Relaxed surfaces of Cu3Ag (P4/nmm)

Miller indices refer to the conventional cell with roughly a = 2.7 Å, c = 14.3 Å. A slab's termination, or an adsorbate's site, needn't be the most stable one. Unless it was free, the lattice is the bulk crystal's, which may come from another functional.

A (001) slab (2 Ag and 6 Cu atoms), relaxed in r2SCAN:
8
Lattice="2.7796 0 0 0 2.7796 0 0 0 25.614" pbc="T T F"
Ag 2.085 2.085 7.215
Cu 0.695 0.695 9.048
Cu 2.085 2.085 10.563
Cu 0.695 0.695 12.056
Cu 2.085 2.085 13.558
Cu 0.695 0.695 15.051
Cu 2.085 2.085 16.566
Ag 0.695 0.695 18.399
